Relaxed structures: P42/n Nb3Si(100) on P-3m1 Sb2Te(0001)

3 cells of Nb3Si(100) on 10 of Sb2Te(0001), with [01-1] along [5-4-10]; the film is strained by +2.9% and −1.4% in the plane and −0.7% along its normal. The learned potential PET-MAD placed the film on the substrate, for up to three pairs of terminations. DFT then relaxed up to 6 Å on each side of the interface, with the rest of the substrate held and the rest of the film rigid, and the same atoms of each slab alone.

The interface (108 Nb, 60 Sb, 36 Si and 30 Te atoms), relaxed in r2SCAN+rVV10:
234
Lattice="-2.1579 11.2126 0 -12.9472 -7.4751 0 0 0 44.8" pbc="T T F"
Te -12.947 -4.982 6.811
Te -8.631 -4.982 6.811
Te -10.789 -1.245 6.811
Te -6.473 -1.245 6.811
Te -2.158 -1.245 6.811
Te -12.947 2.493 6.811
Te -8.631 2.493 6.811
Te -4.315 2.493 6.811
Te -6.473 6.23 6.811
Te -2.158 6.23 6.811
Sb -10.785 -6.225 8.489
Sb -12.943 -2.487 8.489
Sb -8.627 -2.487 8.489
Sb -4.311 -2.487 8.489
Sb -10.785 1.25 8.489
Sb -6.469 1.25 8.489
Sb -2.153 1.25 8.489
Sb -8.627 4.988 8.489
Sb -4.311 4.988 8.489
Sb -2.153 8.726 8.489
Te -10.789 -3.736 10.453
Te -6.473 -3.736 10.453
Te -12.947 0.002 10.453
Te -8.631 0.002 10.453
Te -4.315 0.002 10.453
Te 0.001 0.002 10.453
Te -10.789 3.739 10.453
Te -6.473 3.739 10.453
Te -2.157 3.739 10.453
Te -4.315 7.477 10.453
Sb -12.947 -4.983 12.372
Sb -8.631 -4.983 12.372
Sb -10.789 -1.246 12.372
Sb -6.474 -1.246 12.372
Sb -2.158 -1.246 12.372
Sb -12.947 2.492 12.372
Sb -8.632 2.492 12.372
Sb -4.316 2.492 12.372
Sb -6.474 6.229 12.372
Sb -2.158 6.229 12.372
Te -10.789 -6.229 14.062
Te -12.947 -2.492 14.062
Te -8.632 -2.492 14.062
Te -4.316 -2.492 14.062
Te -10.789 1.246 14.062
Te -6.474 1.246 14.062
Te -2.158 1.246 14.062
Te -8.632 4.983 14.062
Te -4.316 4.983 14.062
Te -2.158 8.721 14.062
Sb -10.789 -3.738 16.613
Sb -6.474 -3.737 16.613
Sb -12.947 0 16.613
Sb -8.632 0 16.613
Sb -4.316 0 16.613
Sb 0 0 16.613
Sb -10.789 3.738 16.613
Sb -6.474 3.737 16.613
Sb -2.158 3.737 16.613
Sb -4.316 7.475 16.613
Sb -8.643 -4.967 18.143
Sb -10.789 -1.243 18.143
Sb -2.142 -1.235 18.099
Sb -12.973 2.507 18.124
Sb -4.288 2.515 18.121
Sb -6.478 6.215 18.148
Sb -2.157 6.222 18.149
Sb -12.932 -4.998 18.176
Sb -6.469 -1.219 18.191
Sb -8.642 2.474 18.158
Sb -2.167 0.973 20.193
Sb -11.034 1.173 20.223
Sb -6.385 1.387 20.263
Sb -11.206 -6.313 20.602
Sb -8.751 -2.387 21.082
Sb -13.021 -0.952 21.146
Sb -5.142 7.994 21.105
Sb -2.145 8.687 21.133
Sb -3.962 5.179 21.303
Sb -4.384 -0.327 21.538
Sb -6.652 4.091 21.613
Sb -8.708 0.572 21.669
Sb -10.56 5.134 21.663
Sb -11.086 -3.764 21.917
Sb -1.739 3.338 21.911
Sb -7.955 7.144 21.995
Sb -0.42 0.263 22.371
Sb -12.291 2.313 22.652
Si -6.527 -1.765 23.42
Si -11.434 -0.436 23.358
Sb -4.217 1.954 23.416
Sb -9.095 3.179 23.42
Si -3.652 8.302 23.355
Nb -8.401 -3.86 23.503
Nb -5.553 6.155 23.513
Nb -13.197 -2.558 23.558
Nb -4.013 -2.191 23.818
Nb -14.015 0.329 23.796
Nb -8.924 -0.996 23.899
Nb -11.488 4.406 24.38
Nb -3.197 4.551 24.365
Nb -1.385 1.941 24.511
Nb -6.408 3.218 24.474
Nb -8.338 5.82 24.591
Nb -11.129 -4.199 24.701
Si -3.261 0.082 25.136
Si -8.224 1.305 25.127
Si -13.417 2.662 25.133
Nb -3.12 10.167 25.103
Nb -5.939 0.173 25.186
Nb -10.982 1.456 25.162
Si -1.445 6.024 25.634
Nb -3.822 7.242 25.641
Nb -11.711 -1.467 25.687
Si -6.476 7.284 25.713
Si -9.315 -2.708 25.765
Nb -6.702 -2.711 25.802
Nb -11.757 -6.236 26.251
Nb -3.805 2.516 26.256
Nb -8.868 3.687 26.3
Nb -5.835 4.872 26.338
Nb -0.798 3.623 26.373
Nb -10.867 6.084 26.373
Nb -13.998 0.796 26.84
Nb -3.936 -1.698 26.887
Nb -8.973 -0.425 26.901
Nb -1.753 0.685 27.287
Nb -6.768 1.927 27.31
Nb -11.809 3.181 27.268
Si -6.437 -0.84 27.502
Si -11.486 0.382 27.478
Nb -3.088 5.292 27.533
Si -3.561 9.093 27.459
Nb -10.996 -3.413 27.614
Nb -8.122 6.519 27.577
Nb -8.249 -2.744 28.344
Nb -13.305 -1.501 28.304
Nb -5.367 7.191 28.316
Si -12.847 -5.275 28.383
Si -4.931 3.464 28.373
Si -9.974 4.69 28.392
Nb -4.59 0.623 28.512
Nb -9.651 1.866 28.531
Nb -14.665 3.102 28.501
Nb -10.336 -5.763 28.986
Nb -2.424 2.958 28.986
Nb -7.459 4.204 28.986
Nb -5.543 -2.34 29.494
Nb -10.578 -1.094 29.494
Nb -2.666 7.627 29.494
Nb -2.518 -1.15 29.598
Nb -7.553 0.095 29.598
Nb -12.588 1.341 29.598
Si -9.881 -3.503 30.192
Si -1.969 5.218 30.192
Si -7.004 6.464 30.192
Nb -12.533 -3.472 30.281
Nb -4.621 5.249 30.281
Nb -9.656 6.495 30.281
Nb -0.488 1.11 30.632
Nb -5.524 2.356 30.632
Nb -10.559 3.602 30.632
Si -3.201 1.122 30.733
Si -8.236 2.368 30.733
Si -13.271 3.614 30.733
Nb -8.102 -1.823 31.307
Nb -13.137 -0.577 31.307
Nb -5.225 8.144 31.307
Nb -5.062 -0.632 31.464
Nb -10.097 0.614 31.464
Nb -2.185 9.335 31.464
Nb -10.232 -5.474 31.931
Nb -2.32 3.247 31.931
Nb -7.355 4.493 31.931
Nb -10.868 -2.416 32.402
Nb -2.956 6.305 32.402
Nb -7.991 7.55 32.402
Si -12.67 -4.7 32.539
Si -4.758 4.021 32.539
Si -9.793 5.267 32.539
Nb -2.161 -0.248 32.63
Nb -7.196 0.998 32.63
Nb -12.231 2.244 32.63
Nb -4.191 1.554 33.325
Nb -9.226 2.8 33.325
Nb -14.261 4.046 33.325
Si -6.634 -1.485 33.444
Si -11.669 -0.239 33.444
Si -3.757 8.482 33.444
Nb -8.446 -3.744 33.577
Nb -13.481 -2.498 33.577
Nb -5.569 6.223 33.577
Nb -4.016 -1.947 34.099
Nb -9.051 -0.701 34.099
Nb -14.086 0.545 34.099
Nb -1.301 1.959 34.523
Nb -6.336 3.205 34.523
Nb -11.371 4.451 34.523
Nb -11.213 -4.365 34.678
Nb -3.3 4.356 34.678
Nb -8.335 5.602 34.678
Si -3.146 0.198 35.234
Si -8.182 1.444 35.234
Si -13.217 2.69 35.234
Nb -5.878 0.2 35.322
Nb -10.913 1.446 35.322
Nb -3.001 10.166 35.322
Nb -6.803 -2.65 35.768
Si -9.468 -2.635 35.808
Nb -11.838 -1.405 35.768
Si -1.556 6.086 35.808
Si -6.591 7.332 35.808
Nb -3.925 7.316 35.768
Nb -11.835 -6.352 36.405
Nb -3.923 2.369 36.405
Nb -8.958 3.615 36.405
Nb -0.795 3.665 36.463
Nb -5.83 4.911 36.463
Nb -10.865 6.156 36.463
Nb -3.87 -1.612 36.994
Nb -8.905 -0.366 36.994
Nb -13.94 0.88 36.994
Nb -1.565 0.773 37.223
Nb -6.6 2.019 37.223
Nb -11.635 3.265 37.223
Nb -11.098 -3.73 37.52
Nb -3.186 4.991 37.52
Nb -8.221 6.237 37.52
Si -6.392 -0.796 37.711
Si -11.427 0.45 37.711
Si -3.515 9.171 37.711
Nb -8.098 -2.889 38.048
Nb -13.133 -1.643 38.048
Nb -5.221 7.078 38.048

The strained slab of P42/n Nb3Si(100) alone (108 Nb and 36 Si atoms), relaxed in r2SCAN+rVV10:
144
Lattice="-2.1579 11.2126 0 -12.9472 -7.4751 0 0 0 28" pbc="T T F"
Si -6.591 -1.686 6.625
Si -11.626 -0.44 6.625
Si -3.714 8.281 6.625
Nb -8.189 -3.826 7.101
Nb -13.224 -2.58 7.101
Nb -5.312 6.141 7.1
Nb -4.004 -2.178 7.326
Nb -9.039 -0.932 7.326
Nb -14.074 0.313 7.326
Nb -11.252 -4.14 7.989
Nb -1.113 1.787 7.992
Nb -6.148 3.033 7.991
Nb -11.183 4.279 7.991
Nb -3.34 4.581 7.989
Nb -8.375 5.826 7.989
Si -3.317 0.206 8.27
Si -8.352 1.452 8.27
Si -13.387 2.698 8.27
Nb -6.046 0.192 8.426
Nb -11.081 1.438 8.426
Nb -3.169 10.159 8.426
Nb -6.702 -2.677 9.045
Nb -11.737 -1.431 9.046
Nb -3.825 7.29 9.045
Si -9.368 -2.695 9.112
Si -1.456 6.026 9.112
Si -6.491 7.272 9.112
Nb -11.749 -6.237 9.549
Nb -3.837 2.484 9.549
Nb -8.871 3.73 9.549
Nb -0.816 3.612 9.72
Nb -5.851 4.858 9.72
Nb -10.886 6.104 9.721
Nb -3.912 -1.626 10.154
Nb -8.947 -0.38 10.154
Nb -13.982 0.866 10.153
Nb -1.776 0.671 10.594
Nb -6.811 1.917 10.594
Nb -11.846 3.163 10.594
Si -6.44 -0.826 10.803
Si -11.475 0.42 10.803
Si -3.562 9.141 10.803
Nb -11.015 -3.428 10.956
Nb -3.103 5.293 10.956
Nb -8.137 6.538 10.956
Si -12.861 -5.296 11.708
Nb -8.256 -2.717 11.672
Nb -13.291 -1.471 11.672
Si -4.949 3.425 11.708
Si -9.984 4.671 11.708
Nb -5.379 7.25 11.672
Nb -4.616 0.635 11.853
Nb -9.651 1.881 11.853
Nb -14.686 3.127 11.853
Nb -10.346 -5.763 12.318
Nb -2.434 2.958 12.318
Nb -7.469 4.204 12.318
Nb -5.553 -2.34 12.826
Nb -10.588 -1.094 12.826
Nb -2.676 7.627 12.826
Nb -2.528 -1.15 12.93
Nb -7.563 0.096 12.93
Nb -12.598 1.342 12.93
Si -9.891 -3.503 13.524
Si -1.978 5.218 13.524
Si -7.013 6.464 13.524
Nb -12.543 -3.472 13.613
Nb -4.631 5.249 13.613
Nb -9.665 6.495 13.613
Nb -0.498 1.11 13.963
Nb -5.533 2.356 13.963
Nb -10.568 3.602 13.963
Si -3.21 1.122 14.065
Si -8.245 2.368 14.065
Si -13.28 3.614 14.065
Nb -8.112 -1.823 14.639
Nb -13.147 -0.577 14.639
Nb -5.235 8.144 14.639
Nb -5.072 -0.631 14.796
Nb -10.107 0.615 14.796
Nb -2.194 9.335 14.796
Nb -10.242 -5.474 15.263
Nb -2.329 3.247 15.263
Nb -7.364 4.493 15.263
Nb -10.878 -2.416 15.734
Nb -2.966 6.305 15.734
Nb -8.001 7.551 15.734
Si -12.68 -4.7 15.871
Si -4.767 4.021 15.871
Si -9.802 5.267 15.871
Nb -2.171 -0.248 15.962
Nb -7.206 0.998 15.962
Nb -12.241 2.244 15.962
Nb -4.201 1.554 16.657
Nb -9.236 2.8 16.657
Nb -14.271 4.046 16.657
Si -6.644 -1.484 16.776
Si -11.679 -0.238 16.776
Si -3.767 8.482 16.776
Nb -8.456 -3.744 16.909
Nb -13.491 -2.498 16.909
Nb -5.579 6.223 16.909
Nb -4.026 -1.947 17.431
Nb -9.061 -0.701 17.431
Nb -14.096 0.545 17.431
Nb -1.311 1.959 17.855
Nb -6.346 3.205 17.855
Nb -11.381 4.451 17.855
Nb -11.222 -4.365 18.01
Nb -3.31 4.356 18.01
Nb -8.345 5.602 18.01
Si -3.156 0.198 18.566
Si -8.191 1.444 18.566
Si -13.226 2.69 18.566
Nb -5.888 0.2 18.654
Nb -10.923 1.446 18.654
Nb -3.011 10.167 18.654
Nb -6.812 -2.65 19.099
Si -9.478 -2.635 19.14
Nb -11.847 -1.404 19.099
Si -1.566 6.086 19.14
Si -6.601 7.332 19.14
Nb -3.935 7.317 19.099
Nb -11.845 -6.351 19.737
Nb -3.932 2.37 19.737
Nb -8.967 3.615 19.737
Nb -0.805 3.665 19.795
Nb -5.84 4.911 19.795
Nb -10.875 6.157 19.795
Nb -3.88 -1.611 20.326
Nb -8.915 -0.366 20.326
Nb -13.95 0.88 20.326
Nb -1.575 0.773 20.555
Nb -6.61 2.019 20.555
Nb -11.645 3.265 20.555
Nb -11.108 -3.73 20.852
Nb -3.196 4.991 20.852
Nb -8.231 6.237 20.852
Si -6.402 -0.796 21.043
Si -11.437 0.45 21.043
Si -3.525 9.171 21.043
Nb -8.108 -2.888 21.38
Nb -13.143 -1.643 21.38
Nb -5.231 7.078 21.38
